Relaxed point defects in AgMg4V3O12 (I-42d)

Each is one defect in a periodic cell, named by the atoms that it adds and removes. Nearby atoms may have rearranged, and its site needn't be the most stable one. Unless it was free, the lattice is the bulk crystal's, which may come from another functional.

O in place of one V atom (Ag4Mg16O49V11, charge -3), loosely relaxed in r2SCAN:
80
Lattice="-6.8796 -6.8796 0 6.8796 -6.8796 0 3.4398 -3.4398 9.6842" pbc="T T T"
Mg 0.072 -10.333 0.389
Mg 0.054 -3.368 0.575
O -0.377 -8.34 0.747
O -3.977 -5.395 0.838
O 0.416 -5.443 0.816
O -0.437 -1.369 0.8
O 0.222 -12.324 0.857
O 3.567 -8.274 1.112
O -3.303 -8.102 1.148
O 3.355 -5.571 1.108
Ag -2.414 -4.519 1.638
O -1.562 -10.6 1.816
O 1.46 -9.973 1.888
O 1.7 -3.126 1.87
Mg 1.689 -12.025 2.37
Mg -1.589 -8.681 2.357
V 2.447 -8.654 2.356
V -4.408 -8.535 2.399
Mg 1.623 -5.189 2.395
V 4.467 -5.134 2.359
O -0.875 -3.463 2.408
Mg 5.29 -8.523 2.47
O 1.436 -14.12 2.837
O 1.615 -7.215 2.872
O -1.109 -6.863 2.868
O 5.315 -6.537 2.871
O -2.169 -5.973 3.086
O 3.389 -4.734 3.641
O 3.516 -9.043 3.66
O -3.321 -8.901 3.696
O 0.171 -11.723 3.898
O 2.77 -11.685 3.962
O -0.353 -8.943 3.963
O 0.552 -4.991 4.021
O 6.347 -8.653 4.173
Mg 0.012 -13.675 4.378
Mg 0.137 -6.927 4.411
V -0.142 -3.456 4.547
Ag 3.451 -13.508 4.689
Ag 3.441 -6.889 4.787
V -0.061 -10.348 4.876
Mg 3.356 -10.39 5.247
Mg 3.338 -3.417 5.273
O 1.311 -3.016 5.497
O 5.412 -10.793 5.558
O -1.537 -10.691 5.72
O 1.373 -9.988 5.773
O -1.339 -6.829 5.924
O 1.351 -13.753 5.974
O 1.372 -7.022 6.035
O 5.5 -6.714 6.011
O -3.227 -8.757 6.684
O 3.726 -8.789 6.74
O 3.071 -4.947 6.768
O 3.119 -11.817 6.905
Mg 8.509 -8.683 7.09
Mg 5.174 -11.989 7.196
V -1.762 -7.925 7.192
V 5.126 -7.889 7.226
V 1.692 -12.688 7.302
Mg -1.775 -11.934 7.256
Mg 1.68 -8.67 7.256
V 1.688 -5.862 7.301
O -0.349 -8.803 7.616
O 7.148 -11.862 7.715
O 6.529 -8.783 7.681
O 0.255 -11.82 7.783
O 4.754 -13.697 8.439
O 2.061 -13.846 8.524
O 4.749 -6.809 8.53
O 2.091 -6.904 8.591
O -2.074 -10.655 8.746
O 4.875 -10.683 8.74
O 8.809 -9.902 8.693
O 1.977 -9.878 8.808
Mg 6.871 -10.384 9.183
Mg -0.095 -10.179 9.214
V 3.434 -10.309 9.622
V 10.239 -10.271 9.6
Ag -0.016 -13.72 9.657

O in place of one V atom (Ag4Mg16O49V11, charge -5), loosely relaxed in r2SCAN:
80
Lattice="-6.8796 -6.8796 0 6.8796 -6.8796 0 3.4398 -3.4398 9.6842" pbc="T T T"
V -0.111 -6.846 0.109
Mg 0.056 -10.341 0.374
O -0.665 -8.5 0.479
O 0.57 -5.258 0.59
Mg -0.008 -3.363 0.594
O -3.98 -5.322 0.846
O 0.156 -12.322 0.871
O -0.452 -1.389 0.852
O 3.625 -8.278 1.107
O -3.402 -8.079 1.126
O 3.382 -5.559 1.081
O -1.598 -10.585 1.927
O 1.396 -9.885 1.889
Ag -2.378 -4.566 1.867
O 1.677 -3.113 1.892
O -0.315 -6.806 2.185
Mg -1.557 -8.585 2.308
Mg 1.74 -12.003 2.365
V 2.531 -8.675 2.357
V -4.444 -8.526 2.416
Mg 1.479 -5.201 2.375
V 4.428 -5.13 2.384
Mg 5.328 -8.527 2.562
O -0.777 -3.467 2.616
O 1.381 -14.116 2.856
O 1.874 -7.188 2.942
O 5.309 -6.517 2.926
O -1.628 -6.699 2.98
O 3.334 -4.736 3.645
O 3.581 -9.102 3.667
O -3.332 -8.926 3.682
O 2.958 -11.761 3.85
O 0.249 -11.677 3.908
O -0.379 -8.887 3.967
O 0.559 -5.012 4.107
O 6.295 -8.6 4.312
Mg -0.021 -6.889 4.293
Mg 0.008 -13.636 4.395
V -0.197 -3.453 4.536
Ag -3.331 -6.732 4.613
Ag 3.426 -6.89 4.838
V -0.058 -10.304 4.866
Mg 3.354 -10.478 5.197
Mg 3.294 -3.41 5.239
O 1.308 -2.98 5.469
O 5.374 -10.815 5.577
O -1.535 -10.688 5.695
O 1.397 -9.968 5.745
O 1.288 -13.707 6.004
O 1.297 -7.011 6.008
O -1.376 -6.823 5.951
O 5.481 -6.667 6.038
O -3.251 -8.781 6.684
O 3.045 -4.933 6.733
O 3.709 -8.742 6.776
O 3.086 -11.836 6.895
Mg 8.464 -8.7 7.087
V -1.79 -7.939 7.187
V 1.63 -5.827 7.242
Mg 5.101 -11.975 7.269
Mg -1.793 -11.887 7.267
Mg 1.672 -8.645 7.259
V 5.094 -7.833 7.263
V 1.67 -12.711 7.355
O -0.362 -8.818 7.579
O 7.085 -11.83 7.698
O 6.472 -8.774 7.724
O 0.25 -11.801 7.816
O 4.731 -13.728 8.449
O 2.019 -13.978 8.487
O 2.063 -6.843 8.528
O 4.734 -6.696 8.522
O 8.777 -9.959 8.694
O -2.113 -10.613 8.762
O 4.794 -10.779 8.926
O 1.96 -9.778 8.872
Mg 6.801 -10.388 9.208
Mg -0.108 -10.097 9.267
V 10.194 -10.284 9.63
Ag -0.016 -13.698 9.682

O in place of one V atom (Ag4Mg16O49V11, charge -2, atomic moments summing to 0.9 μB), loosely relaxed in r2SCAN:
80
Lattice="-6.8796 -6.8796 0 6.8796 -6.8796 0 3.4398 -3.4398 9.6842" pbc="T T T"
Mg 0.062 -10.317 0.364
Mg 0.041 -3.366 0.559
O 0.225 -12.31 0.83
O -0.396 -8.338 0.754
O 0.374 -5.442 0.833
O -0.416 -1.358 0.819
O -3.99 -5.443 0.888
O 3.565 -8.279 1.115
O -3.32 -8.122 1.146
O 3.337 -5.574 1.106
Ag -2.484 -4.572 1.729
O -1.56 -10.618 1.817
O 1.458 -9.97 1.873
O 1.651 -3.114 1.904
Mg 1.598 -12.009 2.352
Mg -1.595 -8.714 2.366
V 2.437 -8.646 2.354
V -4.423 -8.537 2.405
Mg 1.61 -5.189 2.392
V 4.449 -5.139 2.357
O -0.964 -3.484 2.362
Mg 5.275 -8.51 2.455
O 1.465 -14.087 2.864
O 1.61 -7.21 2.869
O -1.087 -6.894 2.879
O 5.315 -6.527 2.882
O -2.085 -5.992 3.168
O 3.375 -4.727 3.638
O 3.514 -9.022 3.661
O -3.322 -8.89 3.697
O 2.901 -11.587 3.828
O 0.248 -11.747 3.927
O -0.335 -8.963 3.961
O 0.531 -4.987 4.015
O 6.384 -8.682 4.118
Mg -0.024 -13.692 4.379
Mg 0.156 -6.936 4.437
Ag 3.353 -13.484 4.639
V -0.116 -3.457 4.584
Ag 3.434 -6.871 4.796
V -0.038 -10.357 4.883
Mg 3.391 -10.318 5.272
Mg 3.353 -3.421 5.28
O 1.321 -3.026 5.527
O 5.421 -10.769 5.578
O -1.522 -10.709 5.705
O 1.395 -9.983 5.772
O 1.398 -13.755 5.908
O -1.361 -6.825 5.902
O 5.514 -6.734 6.013
O 1.375 -7.018 6.055
O -3.219 -8.76 6.682
O 3.726 -8.782 6.751
O 3.075 -4.954 6.782
O 3.132 -11.802 6.855
Mg 8.525 -8.687 7.108
Mg 5.178 -11.986 7.201
Mg -1.776 -11.943 7.249
V -1.762 -7.917 7.18
V 5.134 -7.894 7.241
V 1.707 -12.68 7.255
Mg 1.677 -8.664 7.271
V 1.69 -5.861 7.325
O -0.354 -8.801 7.62
O 7.148 -11.86 7.719
O 0.273 -11.829 7.735
O 6.542 -8.782 7.687
O 4.752 -13.688 8.427
O 2.059 -13.827 8.485
O 4.759 -6.811 8.54
O 2.078 -6.906 8.622
O -2.061 -10.668 8.744
O 4.859 -10.678 8.749
O 8.813 -9.915 8.699
O 1.956 -9.887 8.814
Mg 6.867 -10.383 9.184
Mg -0.097 -10.201 9.199
V 3.418 -10.309 9.63
V 10.249 -10.275 9.594
Ag -0.012 -13.725 9.665

O in place of one V atom (Ag4Mg16O49V11, charge -4, atomic moments summing to 0.9 μB), loosely relaxed in r2SCAN:
80
Lattice="-6.8796 -6.8796 0 6.8796 -6.8796 0 3.4398 -3.4398 9.6842" pbc="T T T"
V -0.098 -6.848 0.115
Mg 0.02 -10.327 0.38
O -0.677 -8.488 0.506
O 0.571 -5.251 0.575
Mg 0.017 -3.343 0.571
O -0.421 -1.364 0.841
O 0.191 -12.304 0.86
O -3.966 -5.413 0.902
O 3.644 -8.284 1.123
O -3.426 -8.133 1.124
O 3.354 -5.559 1.098
O -1.589 -10.604 1.918
O 1.417 -9.891 1.882
Ag -2.446 -4.636 1.926
O 1.63 -3.104 1.954
O -0.282 -6.789 2.193
Mg -1.597 -8.608 2.301
Mg 1.658 -12 2.362
V 2.53 -8.663 2.367
V -4.468 -8.522 2.435
Mg 1.476 -5.2 2.367
V 4.408 -5.129 2.395
Mg 5.324 -8.517 2.517
O -0.865 -3.49 2.521
O 1.385 -14.086 2.867
O -1.645 -6.686 2.872
O 5.301 -6.507 2.933
O 1.876 -7.182 2.968
O 3.579 -9.097 3.665
O -3.352 -8.907 3.706
O 3.324 -4.716 3.657
O 3.024 -11.707 3.761
O 0.282 -11.683 3.916
O -0.401 -8.879 3.954
O 0.519 -5.003 4.081
O 6.335 -8.63 4.232
Mg 0.012 -6.899 4.311
Mg -0.015 -13.645 4.394
Ag -3.298 -6.709 4.572
V -0.172 -3.449 4.568
V -0.05 -10.295 4.849
Ag 3.413 -6.865 4.847
Mg 3.368 -10.437 5.21
Mg 3.306 -3.412 5.268
O 1.291 -3.008 5.518
O 5.389 -10.792 5.596
O -1.513 -10.688 5.688
O 1.394 -9.937 5.73
O -1.369 -6.832 5.939
O 1.287 -13.723 5.986
O 1.301 -6.998 6.033
O 5.479 -6.705 6.025
O -3.24 -8.785 6.692
O 3.049 -4.929 6.745
O 3.707 -8.764 6.78
O 3.092 -11.831 6.85
Mg 8.474 -8.686 7.11
V -1.783 -7.938 7.195
V 1.679 -12.709 7.318
Mg 5.106 -11.969 7.276
Mg -1.783 -11.901 7.256
Mg 1.676 -8.643 7.28
V 5.09 -7.848 7.272
V 1.641 -5.828 7.275
O -0.359 -8.813 7.617
O 7.096 -11.836 7.72
O 6.47 -8.785 7.729
O 0.266 -11.797 7.79
O 4.723 -13.726 8.45
O 2.018 -13.948 8.478
O 4.744 -6.691 8.519
O 2.067 -6.851 8.566
O -2.102 -10.613 8.743
O 8.784 -9.936 8.711
O 4.795 -10.792 8.927
O 1.953 -9.776 8.896
Mg 6.803 -10.383 9.219
Mg -0.094 -10.166 9.244
V 10.216 -10.265 9.618
Ag -0.031 -13.722 9.682

Ag in place of one O atom (Ag5Mg16O47V12, charge +1), loosely relaxed in r2SCAN:
80
Lattice="-6.8796 -6.8796 0 6.8796 -6.8796 0 3.4398 -3.4398 9.6842" pbc="T T T"
V -0.006 -6.92 0.007
Ag 3.37 -3.423 0.002
Mg -0.233 -10.459 0.185
Mg -0.033 -3.492 0.417
Ag 2.844 -10.168 0.505
O -0.306 -1.443 0.807
O 0.44 -12.31 0.871
O -0.427 -8.392 0.856
O 0.391 -5.495 0.882
O -3.422 -8.199 1.139
O 3.743 -8.12 1.14
O -3.474 -5.534 1.13
O 3.401 -5.51 1.149
O -1.455 -10.6 1.912
O -1.477 -3.746 1.923
O 1.487 -3.164 1.903
Mg 1.731 -12.287 2.422
Ag 0.879 -9.783 2.43
V -4.521 -8.643 2.403
Mg -1.741 -8.555 2.407
Mg 5.422 -8.625 2.386
V -2.357 -5.144 2.403
Mg 1.639 -5.106 2.426
V 4.517 -5.144 2.412
V 2.758 -8.215 2.54
O 1.454 -14.145 2.932
O -1.499 -6.576 2.887
O 5.402 -6.554 2.875
O 1.591 -7.042 3.026
O 3.39 -11.657 3.668
O -3.404 -9.011 3.663
O 3.419 -4.756 3.681
O 3.691 -8.934 3.76
O 0.408 -11.709 3.944
O -0.472 -8.875 4.044
O 6.507 -8.89 4.01
O 0.371 -4.847 3.968
Mg 6.828 -6.887 4.378
Mg -0.007 -6.833 4.405
Ag -3.423 -6.901 4.821
V -0.03 -10.334 4.924
V 6.869 -10.326 4.878
Ag 3.407 -6.794 4.919
Mg 3.458 -10.325 5.33
Mg 3.413 -3.469 5.339
O -1.465 -10.776 5.733
O 5.437 -10.732 5.742
O 1.421 -9.937 5.742
O 1.437 -3.08 5.732
O 1.316 -13.782 5.886
O 1.296 -6.95 6.031
O -1.355 -6.798 5.977
O 5.512 -6.828 5.987
O -3.144 -8.812 6.727
O 3.119 -11.845 6.774
O 3.725 -8.823 6.794
O 3.107 -4.981 6.828
V 1.666 -12.689 7.17
Mg 8.576 -8.669 7.21
V -1.727 -7.94 7.218
Mg 5.154 -11.987 7.28
Mg 1.71 -8.652 7.295
V 5.141 -7.949 7.252
V 1.68 -5.861 7.322
Mg 5.113 -5.126 7.292
O 0.272 -11.816 7.69
O -0.315 -8.795 7.709
O 6.563 -8.822 7.713
O 7.154 -11.864 7.807
O 1.951 -13.871 8.41
O 4.715 -13.725 8.491
O 4.759 -6.838 8.527
O 2.045 -6.981 8.565
O -1.99 -10.665 8.767
O 4.882 -10.749 8.849
O 2.015 -9.962 8.805
O 8.914 -9.867 8.806
Mg 0.004 -10.297 9.172
Mg 6.91 -10.304 9.17
V -3.412 -10.304 9.651

Ag in place of one O atom (Ag5Mg16O47V12, charge +3), loosely relaxed in r2SCAN:
80
Lattice="-6.8796 -6.8796 0 6.8796 -6.8796 0 3.4398 -3.4398 9.6842" pbc="T T T"
Ag -3.191 -3.26 0.03
Ag 1.671 -11.995 0.086
Mg -0.098 -9.975 0.336
Mg 0.005 -3.608 0.376
V 6.676 -7.096 0.604
O -0.726 -1.783 0.691
O -0.451 -8.175 0.932
O 0.461 -5.463 0.876
O -3.33 -8.325 1.128
O 3.333 -5.483 1.144
O 3.423 -8.187 1.195
O -3.368 -5.677 1.225
O -1.436 -10.624 1.766
O 1.466 -10.129 1.827
O 1.489 -3.117 1.844
O -1.486 -3.839 1.994
V -4.572 -8.571 2.293
O 5.623 -6.618 2.339
V 4.583 -5.148 2.27
O 1.269 -13.953 2.381
V 2.314 -8.644 2.415
Mg 1.702 -5.161 2.418
Mg 5.146 -8.772 2.501
Mg -1.696 -8.603 2.46
V -2.339 -5.228 2.523
Mg 1.705 -11.93 2.781
O 1.508 -7.216 2.917
O -1.467 -6.618 3.009
O 3.442 -9.028 3.673
O -3.569 -8.921 3.66
O 3.622 -4.828 3.664
O 3.39 -11.696 3.784
O 6.556 -8.852 3.908
O 0.205 -11.796 3.998
O -0.446 -8.934 3.989
O 0.514 -4.838 3.984
Mg 0.046 -6.869 4.372
Mg 6.84 -6.905 4.368
Ag -3.477 -6.952 4.822
Ag 3.457 -6.854 4.783
V 0.06 -3.41 4.832
V -0.077 -10.332 4.909
Mg 3.416 -3.437 5.327
Mg 3.458 -10.318 5.351
O 5.495 -10.684 5.67
O 1.406 -9.966 5.699
O -1.483 -10.662 5.831
O 1.439 -3.006 5.773
O 1.329 -13.759 5.917
O -1.321 -6.767 5.937
O 5.52 -6.843 5.928
O 1.374 -6.901 5.953
O 3.143 -11.819 6.777
O -3.15 -8.782 6.788
O 3.77 -8.81 6.761
O 3.137 -4.898 6.861
V 1.696 -12.663 7.192
Mg 5.213 -11.922 7.223
Mg 1.719 -8.661 7.203
V -1.724 -7.891 7.162
V 5.178 -7.925 7.224
V 1.744 -5.83 7.261
Mg -1.774 -11.921 7.376
Mg 8.632 -8.67 7.367
O -0.352 -8.806 7.737
O 0.258 -11.815 7.759
O 7.253 -11.78 7.798
O 6.604 -8.79 7.77
O 2.099 -13.774 8.461
O 4.758 -13.644 8.465
O 2.114 -7.032 8.459
O 4.76 -6.789 8.476
O 4.893 -10.759 8.82
O 2.063 -9.877 8.755
Mg 6.844 -10.28 9.239
O -2.173 -10.661 9.34
Mg 0.225 -10.454 9.254
O 8.999 -9.722 9.279
Ag 6.856 -6.916 9.571
V 3.471 -10.28 9.652

Ag in place of one O atom (Ag5Mg16O47V12, charge +2, atomic moments summing to 0.8 μB), loosely relaxed in r2SCAN:
80
Lattice="-6.8796 -6.8796 0 6.8796 -6.8796 0 3.4398 -3.4398 9.6842" pbc="T T T"
V 0.021 -6.937 0.036
Ag 3.353 -3.439 0.008
Mg -0.29 -10.511 0.149
Ag 3.014 -10.191 0.374
Mg -0.02 -3.487 0.405
O -0.314 -1.434 0.796
O 0.464 -12.285 0.879
O -0.315 -8.455 0.91
O 0.4 -5.504 0.89
O -3.406 -8.194 1.145
O 3.687 -8.177 1.127
O -3.497 -5.509 1.116
O 3.381 -5.55 1.165
O -1.482 -10.614 1.89
O -1.481 -3.74 1.907
O 1.49 -3.163 1.893
Mg 1.738 -12.354 2.416
Ag 0.901 -9.789 2.356
V -4.508 -8.654 2.406
Mg -1.735 -8.562 2.404
Mg 5.442 -8.631 2.381
V 4.501 -5.153 2.413
V -2.368 -5.128 2.395
Mg 1.626 -5.085 2.444
V 2.769 -8.156 2.585
O 1.441 -14.18 2.942
O -1.527 -6.564 2.884
O 5.38 -6.576 2.873
O 1.58 -7.022 3.057
O 3.356 -11.613 3.634
O -3.392 -9.013 3.666
O 3.41 -4.758 3.684
O 3.672 -8.925 3.782
O 0.437 -11.659 3.868
O -0.429 -8.86 4.006
O 6.486 -8.896 4.021
O 0.349 -4.844 3.97
Mg 6.816 -6.891 4.374
Mg -0.031 -6.815 4.435
Ag -3.42 -6.888 4.816
V -0.019 -10.317 4.898
V 6.861 -10.326 4.89
Ag 3.403 -6.764 4.944
Mg 3.411 -3.463 5.344
Mg 3.461 -10.329 5.36
O -1.452 -10.768 5.702
O 1.421 -9.934 5.736
O 1.438 -3.079 5.73
O 5.431 -10.74 5.752
O 1.316 -13.756 5.858
O 1.289 -6.949 6.044
O -1.371 -6.811 6.007
O 5.505 -6.823 5.979
O 3.123 -11.844 6.782
O -3.138 -8.813 6.753
O 3.719 -8.822 6.807
O 3.105 -4.984 6.832
V 1.654 -12.672 7.152
Mg 8.566 -8.66 7.197
V 5.138 -7.944 7.249
Mg 5.151 -11.989 7.289
Mg 1.717 -8.671 7.318
V -1.729 -7.948 7.255
V 1.68 -5.863 7.331
Mg 5.116 -5.116 7.281
O 0.266 -11.797 7.675
O -0.31 -8.798 7.73
O 6.558 -8.82 7.705
O 7.154 -11.866 7.822
O 1.912 -13.864 8.387
O 4.724 -13.726 8.547
O 4.76 -6.83 8.52
O 2.029 -6.992 8.581
O -1.999 -10.658 8.765
O 4.887 -10.738 8.85
O 2.032 -10.009 8.846
O 8.918 -9.838 8.821
Mg -0.001 -10.317 9.177
Mg 6.913 -10.29 9.158
V -3.409 -10.291 9.657

Ag in place of one Mg atom (Ag5Mg15O48V12, charge -1), relaxed in r2SCAN:
80
Lattice="-6.8796 -6.8796 0 6.8796 -6.8796 0 3.4398 -3.4398 9.6842" pbc="T T T"
V -0.001 -6.88 0.003
V 6.879 -6.88 0.019
Mg 0.011 -10.314 0.497
Mg -0.011 -3.448 0.498
O 0.413 -12.306 0.847
O -0.411 -1.455 0.846
O -0.367 -8.303 0.889
O 0.365 -5.458 0.892
O -3.295 -8.257 1.114
O 3.5 -8.2 1.136
O -3.502 -5.562 1.138
O 3.293 -5.503 1.114
O -1.527 -10.6 1.901
O 1.552 -10.005 1.897
O -1.553 -3.758 1.894
O 1.527 -3.163 1.905
Mg 1.658 -12.041 2.389
V -4.437 -8.638 2.365
Mg -1.637 -8.601 2.424
V 2.406 -8.592 2.413
Mg 5.223 -8.601 2.386
V -2.406 -5.17 2.413
Mg 1.636 -5.163 2.426
V 4.438 -5.125 2.363
O -5.275 -7.194 2.688
O 5.277 -6.568 2.677
O 1.519 -7.193 2.905
O -1.519 -6.57 2.904
O 3.361 -11.66 3.684
O -3.356 -8.977 3.685
O 3.52 -8.979 3.682
O 3.359 -4.791 3.688
O 0.393 -11.561 3.844
O 6.483 -9.085 3.842
O -0.421 -8.834 4
O 0.419 -4.93 4.002
Mg -0.001 -6.883 4.383
Ag 6.873 -6.884 4.385
Ag 3.398 -13.771 4.818
Ag 3.478 -6.87 4.822
V -0.009 -10.275 4.858
V 0.009 -3.488 4.858
Mg 3.44 -10.32 5.331
Mg 3.44 -3.441 5.307
O -1.452 -10.74 5.707
O 5.432 -10.726 5.721
O 1.447 -9.916 5.72
O 1.452 -3.02 5.706
O 1.343 -6.952 6
O -1.346 -6.809 6
O 1.434 -13.835 6.132
O 5.447 -6.803 6.137
O 3.158 -11.816 6.812
O -3.127 -8.8 6.796
O 3.721 -8.823 6.809
O 3.126 -4.962 6.795
V 1.756 -12.69 7.347
Mg -1.726 -11.975 7.283
Mg 5.16 -11.963 7.272
Mg 1.718 -8.677 7.27
Mg 8.605 -8.664 7.281
V 5.124 -7.952 7.348
V -1.719 -7.918 7.271
V 1.717 -5.842 7.27
O 7.184 -11.832 7.745
O -0.306 -8.808 7.743
O 0.288 -11.839 7.77
O 6.593 -8.802 7.768
O 4.79 -13.682 8.54
O 2.089 -6.958 8.538
O 2.141 -13.809 8.612
O 4.737 -6.834 8.614
O -2.013 -10.717 8.825
O 4.88 -10.698 8.82
O 1.999 -9.936 8.821
O 8.892 -9.921 8.826
Mg 0 -10.341 9.21
Mg 6.879 -10.299 9.21
Ag 6.877 -6.88 9.635
Ag -0.001 -6.881 9.675

Ag in place of one V atom (Ag5Mg16O48V11, charge -4), loosely relaxed in r2SCAN:
80
Lattice="-6.8796 -6.8796 0 6.8796 -6.8796 0 3.4398 -3.4398 9.6842" pbc="T T T"
Ag -3.374 -3.557 0.124
Mg -0.019 -3.379 0.433
Mg 0.043 -10.316 0.518
O 0.337 -12.286 0.913
O -0.43 -8.312 0.855
O 0.393 -5.441 0.859
O -0.288 -1.299 0.865
O -3.772 -5.558 0.965
O -3.378 -8.264 1.14
O 3.364 -5.505 1.135
O 3.433 -8.097 1.165
O -1.598 -3.357 1.517
O -1.536 -10.619 1.945
O 1.487 -9.944 1.945
O 1.486 -3.176 1.891
Mg 1.901 -12.044 2.429
V -4.505 -8.635 2.4
V 2.382 -8.564 2.438
Mg 5.226 -8.555 2.374
Ag -1.899 -5.165 2.405
Mg 1.626 -5.156 2.419
V 4.478 -5.161 2.423
Mg -1.661 -8.65 2.458
O 1.474 -14.143 2.913
O 1.487 -7.141 2.926
O 5.341 -6.582 2.914
O -1.618 -6.969 3.3
O -3.461 -9.104 3.675
O 3.508 -8.935 3.701
O 3.343 -4.81 3.691
O 0.356 -11.804 3.943
O 3.119 -11.658 3.892
O -0.28 -9.025 3.961
O 6.435 -8.887 3.994
O 0.367 -4.866 3.965
Mg 0.051 -13.77 4.353
Mg -0.039 -6.939 4.373
Ag -3.388 -6.767 4.729
Ag 3.461 -6.895 4.85
V 0.03 -10.413 4.875
V 6.839 -10.328 4.853
Mg 3.422 -10.403 5.273
Mg -3.445 -10.306 5.322
O -1.469 -10.759 5.696
O 1.404 -3.053 5.729
O 5.451 -10.73 5.785
O 1.448 -10.014 5.782
O 1.328 -6.955 5.923
O 1.376 -13.8 6.028
O 5.576 -6.805 5.979
O -1.286 -6.791 6.1
O -3.159 -8.765 6.718
O 3.747 -8.798 6.74
O 3.145 -4.946 6.731
O 3.154 -11.855 6.926
Mg 1.719 -8.666 7.224
Mg 8.615 -8.644 7.243
V 5.16 -7.927 7.243
V 1.715 -5.831 7.194
V 1.723 -12.713 7.332
Mg -1.719 -11.956 7.265
Mg 5.172 -12.013 7.319
V -1.713 -7.937 7.286
O -0.278 -8.823 7.644
O 7.191 -11.867 7.789
O 0.282 -11.839 7.8
O 6.586 -8.784 7.75
O 2.171 -6.944 8.394
O 4.775 -6.781 8.505
O 2.112 -13.857 8.581
O 4.812 -13.736 8.596
O -2.025 -10.616 8.715
O 4.881 -10.703 8.817
O 2.023 -9.9 8.776
O 8.849 -9.884 8.792
Mg 6.884 -10.318 9.199
Mg -0.024 -10.245 9.257
V 3.453 -17.101 9.645
Ag -0.012 -13.743 9.671
V 3.424 -10.313 9.678

Ag in place of one V atom (Ag5Mg16O48V11, charge -2, atomic moments summing to 1.8 μB), loosely relaxed in r2SCAN:
80
Lattice="-6.8796 -6.8796 0 6.8796 -6.8796 0 3.4398 -3.4398 9.6842" pbc="T T T"
V -0.027 -6.873 0.01
Ag -3.377 -3.58 0.187
Mg -0.025 -3.374 0.429
Mg 0.031 -10.317 0.515
O 0.367 -12.296 0.906
O -0.446 -8.303 0.872
O 0.318 -5.436 0.906
O -0.319 -1.318 0.861
O -3.743 -5.556 0.971
O -3.385 -8.256 1.141
O 3.349 -5.51 1.14
O 3.422 -8.119 1.162
O -1.653 -3.378 1.513
O -1.54 -10.635 1.943
O 1.471 -3.169 1.895
O 1.485 -9.957 1.951
Mg 1.847 -12.043 2.423
V -4.516 -8.633 2.395
V 2.366 -8.565 2.442
Mg 5.204 -8.537 2.372
Ag -1.925 -5.161 2.42
Mg 1.616 -5.157 2.42
V 4.456 -5.159 2.423
Mg -1.677 -8.665 2.466
O 1.478 -14.128 2.898
O 1.472 -7.148 2.926
O 5.337 -6.565 2.907
O -1.649 -6.946 3.308
O -3.464 -9.083 3.674
O 3.499 -8.936 3.698
O 3.337 -4.803 3.692
O 0.381 -11.795 3.939
O 3.151 -11.652 3.86
O 0.311 -4.872 3.932
O -0.309 -9.006 3.966
O 6.425 -8.899 3.975
Mg 0.044 -13.768 4.34
Mg -0.036 -6.945 4.396
Ag -3.364 -6.742 4.68
V 6.84 -10.328 4.842
V 0.031 -10.404 4.866
Ag 3.458 -6.892 4.855
Mg 3.438 -10.38 5.283
Mg -3.433 -10.312 5.32
O -1.454 -10.771 5.692
O 1.408 -3.075 5.707
O 5.462 -10.726 5.781
O 1.457 -9.997 5.757
O 1.331 -6.932 5.938
O 1.417 -13.809 5.982
O 5.591 -6.82 5.983
O -1.293 -6.784 6.107
O -3.135 -8.758 6.72
O 3.769 -8.797 6.746
O 3.144 -4.945 6.756
O 3.171 -11.846 6.901
Mg 1.732 -8.672 7.223
Mg 8.625 -8.657 7.226
V 5.174 -7.921 7.244
V 1.721 -5.831 7.219
V 1.747 -12.719 7.293
Mg -1.71 -11.955 7.266
Mg 5.184 -11.994 7.337
V -1.701 -7.932 7.299
O -0.273 -8.823 7.651
O 6.59 -8.791 7.736
O 0.309 -11.856 7.769
O 7.199 -11.872 7.822
O 2.167 -6.959 8.409
O 4.782 -6.805 8.509
O 2.134 -13.844 8.551
O 4.862 -13.731 8.63
O -2.009 -10.64 8.742
O 4.872 -10.677 8.842
O 2.021 -9.913 8.778
O 8.868 -9.87 8.795
Mg -0.009 -10.275 9.232
Mg 6.892 -10.308 9.208
V 3.456 -17.115 9.65
Ag 0.012 -13.738 9.665
